Relaxed structures from a DFT study of O on As's site at the As core of the 90° Shockley partial in GaAs (F-43m)

They can include metastable forms and reference structures, such as a clean host or a free molecule. Learned potentials proposed many of the starting structures, and made any amorphous part.

The defect in the dipole's cell (As287Ga288O, net moment 1 μB), relaxed in r2SCAN:
576
Lattice="19.6274 -19.6999 0.0151 21.968 19.6999 -0.0305 0 0 16.0337" pbc="T T T"
As 10.975 -10.282 0.008
As 17.964 -10.256 0.004
As 24.878 -10.229 0.007
Ga 20.285 -9.434 0.006
Ga 27.18 -9.424 0
As 20.327 -6.975 0.012
As 27.203 -6.981 0.019
Ga 29.504 -6.19 0.04
Ga 8.6 -6.128 0.009
Ga 15.701 -6.148 0.002
Ga 22.646 -6.147 0.012
As 8.508 -3.665 0.012
As 15.831 -3.688 0.003
As 22.771 -3.691 0.017
Ga 3.812 -2.871 0.001
Ga 18.194 -2.871 0.012
Ga 25.092 -2.854 0.012
As 18.535 -0.425 0.013
As 25.454 -0.414 -0.007
Ga 20.864 0.422 0.003
As 28.133 2.83 0.007
As 21.143 2.871 0.01
As 14.354 3.004 0
Ga 30.551 3.503 0.032
Ga 23.477 3.704 0.011
Ga 16.642 3.755 0.007
As 30.602 6.025 0
As 16.708 6.19 0.009
As 23.584 6.161 0.006
Ga 19.006 6.992 0.003
Ga 25.914 6.973 0.009
As 12.128 9.43 -0.011
As 19.023 9.439 -0.001
As 25.949 9.435 -0.003
Ga 14.416 10.248 0.007
Ga 28.278 10.246 0.001
Ga 21.322 10.264 -0.009
As 14.379 12.695 0.024
As 21.281 12.719 -0.022
As 28.251 12.715 -0.016
Ga 23.584 13.542 -0.023
As 29.57 -3.749 0.056
As 3.452 -0.417 0.058
Ga 7.9 0.416 0.062
Ga 31.855 -2.958 0.223
Ga 13.897 0.62 0.265
As 32.349 -0.576 0.615
Ga 11.634 0.616 1.324
As 34.632 -0.619 1.706
Ga 12.178 -6.064 1.942
As 12.241 -3.575 1.857
Ga 39.223 0.421 1.907
As 10.966 2.938 1.902
As 21.932 19.273 1.947
As 16.961 -16.823 1.976
Ga 19.267 -15.989 1.994
As 19.159 -13.537 2.001
As 26.041 -13.5 1.991
Ga 14.458 -12.758 2.003
Ga 21.465 -12.714 2.005
As 14.462 -10.272 2.002
As 21.435 -10.259 2.009
As 28.303 -10.252 1.998
Ga 30.613 -9.501 2.011
Ga 9.817 -9.411 2.016
Ga 16.796 -9.439 2.011
Ga 23.737 -9.429 2.014
As 30.606 -7.08 2.022
As 16.841 -6.969 2.021
As 23.767 -6.978 2.018
As 9.83 -6.913 2.008
Ga 19.179 -6.154 2.018
Ga 26.072 -6.166 2.018
As 5.027 -3.677 2.014
As 19.309 -3.693 2.029
As 26.162 -3.715 2.022
Ga 35.088 -3.02 1.976
Ga 21.649 -2.859 2.02
Ga 28.464 -2.92 2.04
Ga 14.683 -2.817 1.987
As 28.733 -0.466 2.008
As 21.955 -0.409 2.02
Ga 17.5 0.42 2.041
Ga 24.303 0.429 1.987
As 4.234 2.874 1.991
As 17.715 2.875 2.014
As 24.626 2.875 2.016
Ga 34.12 3.549 1.978
Ga 20.024 3.699 2.017
Ga 26.999 3.673 2.026
Ga 6.486 3.762 1.96
Ga 13.211 3.829 1.979
As 27.083 6.139 2.012
As 34.091 6.056 1.978
As 13.265 6.247 2.007
As 20.129 6.154 2.009
Ga 29.444 6.903 2.016
Ga 8.698 7.019 1.953
Ga 15.57 7 2.007
Ga 22.44 6.985 2.01
As 15.571 9.438 2.007
As 22.473 9.443 1.999
As 29.468 9.402 1.998
Ga 17.867 10.246 2
Ga 24.789 10.267 1.999
As 17.825 12.692 1.984
As 24.763 12.729 1.986
Ga 20.11 13.529 1.977
Ga 27.083 13.557 1.992
As 19.997 15.983 1.951
Ga 22.277 16.818 1.956
Ga 32.891 -6.296 2.101
Ga 7.346 -2.803 2.056
As 15.199 -0.401 2.072
Ga 4.638 0.427 2.051
As 31.687 2.727 2.111
As 32.852 -3.878 2.211
As 7.026 -0.346 2.198
Ga 31.014 0.332 2.422
As 11.762 -0.365 3.659
Ga 35.681 0.401 3.807
Ga 11.184 -2.762 3.916
As 38.072 -0.431 3.877
Ga 9.854 3.811 3.933
As 20.427 -16.824 3.997
Ga 22.718 -15.991 4.009
As 15.67 -13.549 4
As 22.611 -13.542 4.01
Ga 17.991 -12.722 4.006
Ga 24.902 -12.716 4.01
As 10.981 -10.273 4.017
As 17.968 -10.262 4.011
As 24.861 -10.272 4.015
Ga 27.157 -9.472 4.008
Ga 13.303 -9.397 3.999
Ga 20.287 -9.44 4.014
As 20.327 -6.982 4.019
As 27.157 -7.042 4.02
As 13.326 -6.905 3.982
Ga 29.466 -6.329 4.023
Ga 22.641 -6.151 4.021
Ga 15.683 -6.114 4.023
Ga 8.675 -6.02 4.019
As 29.453 -3.918 4.022
As 36.237 -3.767 3.992
As 22.761 -3.697 4.025
As 15.781 -3.645 4.038
As 8.698 -3.506 4.024
Ga 3.784 -2.882 4.002
Ga 18.166 -2.851 4.031
Ga 25.077 -2.873 4.025
As 3.436 -0.426 4
As 25.34 -0.42 4.024
Ga 1.107 0.421 3.963
Ga 27.644 0.398 3.976
As 28.144 2.825 4.048
As 35.406 2.846 3.959
As 14.285 2.883 3.969
As 21.152 2.873 4.023
As 7.571 2.998 3.988
Ga 16.583 3.696 4.011
Ga 23.487 3.704 4.022
Ga 37.74 3.691 3.95
As 9.842 6.239 3.95
As 16.677 6.151 4.013
As 23.597 6.165 4.014
Ga 32.939 6.931 3.993
Ga 12.134 7.024 4.012
Ga 18.982 6.964 4.01
Ga 25.93 6.985 4.014
As 12.127 9.447 4.018
As 19.009 9.415 4
As 25.97 9.455 4.002
Ga 14.441 10.193 4.032
Ga 21.308 10.252 4
Ga 28.309 10.273 4.001
As 21.269 12.708 3.983
As 28.311 12.766 3.989
Ga 16.688 13.484 3.999
Ga 23.571 13.532 3.983
As 23.455 15.987 3.964
Ga 18.849 16.819 3.951
As 18.516 -0.406 4.092
Ga 14.063 0.412 4.064
Ga 20.87 0.423 4.056
Ga 30.569 3.594 4.106
As 30.597 6.081 4.06
As 14.426 12.615 4.059
Ga 31.67 -3.051 4.212
Ga 8.058 0.61 4.274
As 31.147 -0.656 4.755
Ga 10.313 0.608 5.34
As 28.874 -0.618 5.828
As 34.804 -0.484 5.87
Ga 39.251 0.42 5.891
As 10.938 2.931 5.915
As 21.977 19.284 5.942
As 16.953 -16.826 5.991
Ga 19.263 -15.996 6.004
As 19.156 -13.541 6.014
As 26.039 -13.499 6.027
Ga 14.505 -12.708 6.007
Ga 21.463 -12.72 6.018
As 21.43 -10.264 6.021
As 28.306 -10.253 6.012
As 14.485 -10.239 6
Ga 30.609 -9.475 6.039
Ga 9.819 -9.409 6.023
Ga 16.816 -9.425 6.014
Ga 23.732 -9.438 6.018
As 16.857 -6.964 6.014
As 23.758 -6.989 6.026
As 30.604 -7.049 6.049
As 9.83 -6.913 6.023
Ga 26.064 -6.196 6.027
Ga 12.176 -6.062 6.007
Ga 19.191 -6.15 6.023
As 26.134 -3.751 6.036
As 5 -3.703 6.001
As 19.322 -3.693 6.025
As 12.231 -3.57 6.007
Ga 28.436 -3.021 6.013
Ga 21.661 -2.861 6.034
Ga 35.088 -2.948 5.98
Ga 7.309 -2.823 6.006
Ga 4.466 0.423 6.035
As 4.226 2.882 6.002
As 17.694 2.872 6.023
As 24.626 2.882 6.035
Ga 13.229 3.728 5.981
Ga 20.015 3.69 6.022
Ga 26.988 3.689 6.028
Ga 34.238 3.679 6.011
Ga 6.491 3.763 6.017
As 20.122 6.149 6.017
As 34.154 6.144 5.996
As 13.252 6.175 6.003
As 27.08 6.151 6.027
Ga 8.703 7.011 5.972
Ga 15.554 6.966 6.023
Ga 22.435 6.977 6.014
As 15.573 9.405 6.038
As 22.468 9.436 6.005
As 29.462 9.425 6.02
Ga 17.869 10.221 6.005
Ga 24.784 10.256 6.003
As 17.842 12.665 5.99
As 24.751 12.717 5.989
Ga 20.118 13.529 5.986
Ga 27.069 13.538 5.984
As 20.013 15.986 5.959
Ga 22.291 16.824 5.968
Ga 32.907 -6.304 6.072
As 32.883 -3.879 6.122
Ga 14.645 -2.787 6.065
As 6.758 -0.407 6.092
As 21.998 -0.415 6.053
Ga 17.338 0.426 6.092
Ga 24.329 0.436 6.056
As 31.914 2.812 6.126
Ga 29.432 6.939 6.052
As 14.938 -0.335 6.209
Ga 32.58 0.437 6.383
As 10.191 -0.391 7.659
Ga 35.949 0.392 7.828
Ga 10.821 -2.786 7.915
As 38.242 -0.438 7.932
Ga 9.868 3.784 7.934
As 20.426 -16.824 8.012
Ga 22.717 -15.99 8.02
As 15.679 -13.535 8.015
As 22.62 -13.534 8.023
Ga 17.998 -12.71 8.022
Ga 24.902 -12.67 8.02
As 10.982 -10.268 8.031
As 17.971 -10.249 8.024
As 24.88 -10.228 8.024
Ga 13.314 -9.425 8.011
Ga 20.291 -9.429 8.027
Ga 27.184 -9.423 8.016
As 20.332 -6.97 8.032
As 27.208 -6.977 8.032
As 13.357 -6.948 7.991
Ga 29.513 -6.182 8.048
Ga 8.599 -6.126 8.026
Ga 15.707 -6.142 8.023
Ga 22.651 -6.144 8.035
As 36.251 -3.803 7.959
As 8.506 -3.664 8.028
As 15.837 -3.683 8.024
As 22.779 -3.685 8.041
Ga 3.811 -2.87 8.018
Ga 18.201 -2.866 8.037
Ga 25.104 -2.857 8.042
As 18.549 -0.421 8.042
As 25.557 -0.421 7.997
Ga 1.099 0.419 8.019
Ga 20.885 0.421 8.045
Ga 27.969 0.407 8.007
As 28.199 2.847 8.014
As 35.443 2.82 7.997
As 7.622 2.89 7.999
As 21.145 2.872 8.031
As 14.352 3.004 8.019
Ga 23.478 3.704 8.034
Ga 37.751 3.706 7.985
Ga 16.64 3.757 8.027
As 9.836 6.217 7.973
As 16.706 6.191 8.03
As 23.583 6.161 8.025
Ga 32.939 6.936 8.008
Ga 12.134 6.998 8.006
Ga 19.003 6.994 8.021
Ga 25.914 6.97 8.028
As 12.128 9.431 8.021
As 19.022 9.439 8.017
As 25.948 9.434 8.013
Ga 14.43 10.214 8.043
Ga 21.32 10.266 8.008
Ga 28.275 10.254 8.016
As 21.281 12.721 7.996
As 28.248 12.721 8
Ga 16.695 13.459 7.988
Ga 23.584 13.544 7.995
As 23.473 16.001 7.98
Ga 18.863 16.798 7.967
As 29.576 -3.729 8.052
As 3.45 -0.416 8.078
Ga 7.895 0.415 8.077
Ga 30.618 3.544 8.124
As 30.615 6.053 8.051
As 14.408 12.65 8.075
Ga 31.906 -3.04 8.173
Ga 13.894 0.62 8.284
As 32.496 -0.661 8.622
Ga 11.632 0.616 9.338
As 34.759 -0.632 9.693
As 12.24 -3.573 9.874
As 10.965 2.938 9.92
As 16.977 -16.82 10.01
Ga 19.28 -15.984 10.02
As 19.167 -13.532 10.024
As 26.045 -13.492 10.01
Ga 14.465 -12.758 10.022
Ga 21.472 -12.707 10.026
As 14.466 -10.271 10.021
As 21.444 -10.252 10.029
As 28.309 -10.235 10.019
Ga 30.613 -9.468 10.036
Ga 9.818 -9.404 10.037
Ga 16.8 -9.436 10.03
Ga 23.746 -9.419 10.033
As 16.847 -6.966 10.04
As 23.782 -6.969 10.037
As 9.83 -6.907 10.026
Ga 26.088 -6.152 10.037
Ga 12.178 -6.061 9.96
Ga 19.187 -6.149 10.039
As 5.024 -3.674 10.032
As 26.188 -3.701 10.046
Ga 35.142 -3.044 9.975
Ga 21.671 -2.851 10.049
Ga 14.682 -2.816 10.005
As 22.029 -0.407 10.044
Ga 24.418 0.418 10.033
Ga 39.255 0.427 9.973
As 4.235 2.879 10.01
As 17.715 2.876 10.032
As 24.644 2.872 10.028
Ga 34.14 3.538 10.016
Ga 20.023 3.703 10.035
Ga 27.014 3.657 10.042
Ga 6.487 3.767 9.978
Ga 13.209 3.829 9.997
As 34.1 6.048 10
As 27.09 6.131 10.024
As 13.266 6.247 10.027
As 20.127 6.157 10.026
Ga 29.437 6.935 10.038
Ga 8.701 7.032 9.973
Ga 15.572 6.996 10.035
Ga 22.437 6.988 10.027
As 15.577 9.432 10.047
As 22.472 9.446 10.016
As 29.463 9.424 10.017
Ga 17.871 10.243 10.022
Ga 24.788 10.269 10.015
As 17.832 12.689 10.012
As 24.761 12.731 10.003
Ga 20.116 13.526 10.001
Ga 27.081 13.561 10.009
As 20.005 15.979 9.982
Ga 22.284 16.817 9.983
As 21.954 19.274 9.988
As 30.606 -7.035 10.05
Ga 32.899 -6.282 10.122
As 19.324 -3.687 10.051
Ga 28.493 -2.908 10.064
Ga 7.344 -2.801 10.073
As 28.881 -0.476 10.098
As 15.197 -0.4 10.089
Ga 4.636 0.43 10.072
Ga 17.497 0.422 10.059
As 32.89 -3.851 10.208
As 7.025 -0.345 10.215
As 31.732 2.649 10.186
Ga 31.221 0.168 10.498
As 11.757 -0.364 11.674
Ga 11.181 -2.761 11.933
As 38.046 -0.438 11.914
Ga 35.63 0.363 11.886
Ga 9.856 3.816 11.949
As 20.439 -16.818 12.023
Ga 22.728 -15.98 12.03
As 15.667 -13.557 12.021
As 22.624 -13.527 12.03
Ga 17.989 -12.722 12.026
Ga 24.915 -12.692 12.029
As 10.982 -10.277 12.033
As 17.971 -10.261 12.029
As 24.888 -10.24 12.033
Ga 13.301 -9.4 12.017
Ga 20.292 -9.435 12.033
Ga 27.185 -9.416 12.028
As 20.34 -6.976 12.037
As 27.209 -6.969 12.041
As 13.326 -6.907 11.999
Ga 15.682 -6.115 12.04
Ga 22.658 -6.139 12.042
Ga 8.674 -6.017 12.037
As 36.235 -3.769 12.025
As 22.798 -3.684 12.048
As 8.697 -3.504 12.041
Ga 3.785 -2.881 12.025
Ga 18.167 -2.85 12.046
As 3.442 -0.424 12.027
Ga 1.117 0.426 12.002
As 35.416 2.817 11.987
As 14.286 2.882 11.985
As 21.155 2.873 12.033
As 7.573 3.001 12.005
Ga 16.584 3.694 12.03
Ga 23.491 3.702 12.033
Ga 37.742 3.684 11.979
As 16.68 6.148 12.036
As 9.844 6.246 11.967
As 23.596 6.164 12.025
Ga 32.936 6.925 12.009
Ga 12.135 7.034 12.028
Ga 18.983 6.966 12.029
Ga 25.929 6.982 12.024
As 19.011 9.417 12.023
As 12.127 9.46 12.034
As 25.97 9.454 12.015
Ga 21.31 10.252 12.019
Ga 28.304 10.285 12.019
As 21.272 12.708 12.007
As 28.308 12.774 12.007
Ga 16.687 13.488 12.022
Ga 23.573 13.532 12.004
As 23.456 15.987 11.99
Ga 18.847 16.817 11.98
Ga 29.515 -6.182 12.052
As 29.558 -3.733 12.068
As 15.782 -3.646 12.053
Ga 25.125 -2.851 12.066
Ga 31.774 -2.741 12.117
O 31.771 -0.781 12.089
As 18.524 -0.406 12.099
As 25.494 -0.411 12.074
Ga 14.059 0.412 12.078
Ga 20.883 0.421 12.055
As 28.154 2.838 12.068
Ga 30.547 3.614 12.107
As 30.595 6.094 12.058
Ga 14.434 10.22 12.059
As 14.413 12.65 12.095
Ga 27.874 0.38 12.158
Ga 8.059 0.613 12.289
Ga 10.316 0.611 13.36
As 34.546 -0.509 13.867
Ga 32.002 0.125 13.856
Ga 39.219 0.412 13.925
As 10.94 2.933 13.93
As 16.954 -16.829 14.015
Ga 19.264 -15.994 14.025
As 19.159 -13.538 14.031
As 26.044 -13.492 14.044
Ga 14.469 -12.748 14.022
Ga 21.467 -12.711 14.035
As 14.468 -10.267 14.015
As 21.441 -10.254 14.037
As 28.311 -10.238 14.028
Ga 30.609 -9.452 14.049
Ga 9.817 -9.411 14.037
Ga 16.802 -9.441 14.03
Ga 23.745 -9.416 14.034
As 16.851 -6.976 14.029
As 23.789 -6.963 14.044
As 9.829 -6.915 14.038
Ga 19.187 -6.156 14.037
Ga 12.175 -6.064 14.022
Ga 26.099 -6.14 14.049
As 5.003 -3.703 14.021
As 19.321 -3.698 14.037
As 12.23 -3.572 14.022
Ga 21.662 -2.863 14.043
Ga 35.057 -2.921 13.997
Ga 7.312 -2.824 14.025
As 21.996 -0.416 14.049
Ga 24.328 0.428 14.042
As 31.805 2.656 14.038
As 4.233 2.886 14.021
As 17.696 2.869 14.038
As 24.621 2.879 14.044
Ga 34.155 3.576 14.002
Ga 13.232 3.729 13.996
Ga 20.017 3.689 14.034
Ga 26.979 3.696 14.047
Ga 6.497 3.769 14.034
As 20.124 6.148 14.032
As 34.112 6.072 14.007
As 13.254 6.176 14.015
As 27.075 6.157 14.037
Ga 8.707 7.023 13.987
Ga 15.553 6.973 14.04
Ga 22.438 6.975 14.028
As 22.47 9.434 14.021
As 29.46 9.428 14.03
Ga 17.868 10.228 14.026
Ga 24.787 10.254 14.019
As 17.836 12.672 14.016
As 24.754 12.715 14.007
Ga 20.114 13.531 14.008
Ga 27.071 13.538 14.005
As 20.003 15.988 13.988
Ga 22.283 16.826 13.991
As 21.957 19.285 13.967
As 30.595 -7.021 14.062
Ga 32.859 -6.186 14.069
As 26.224 -3.69 14.066
As 32.806 -3.73 14.121
Ga 14.643 -2.789 14.079
Ga 28.531 -2.839 14.082
As 29.171 -0.468 14.09
As 6.766 -0.407 14.111
Ga 4.476 0.427 14.055
Ga 17.335 0.424 14.098
Ga 29.427 6.943 14.054
As 15.571 9.415 14.054
As 14.935 -0.336 14.221
As 10.195 -0.391 15.678
Ga 35.769 0.357 15.818
Ga 10.824 -2.787 15.932
As 38.122 -0.437 15.924
Ga 9.87 3.784 15.949
As 20.429 -16.824 16.028
Ga 22.718 -15.99 16.037
As 15.661 -13.548 16.029
As 22.62 -13.534 16.038
Ga 17.984 -12.718 16.034
Ga 24.901 -12.67 16.036
Ga 13.306 -9.435 16.023
As 13.352 -6.956 16.005
As 36.208 -3.783 15.987
Ga 1.1 0.417 16.03
Ga 27.833 0.382 15.956
As 35.397 2.804 15.996
As 7.626 2.89 16.016
Ga 37.715 3.691 15.99
As 9.838 6.218 15.985
Ga 32.923 6.918 16.011
Ga 12.136 6.998 16.015
Ga 16.674 13.48 16.005
As 23.474 15.999 15.995
Ga 18.825 16.809 15.982
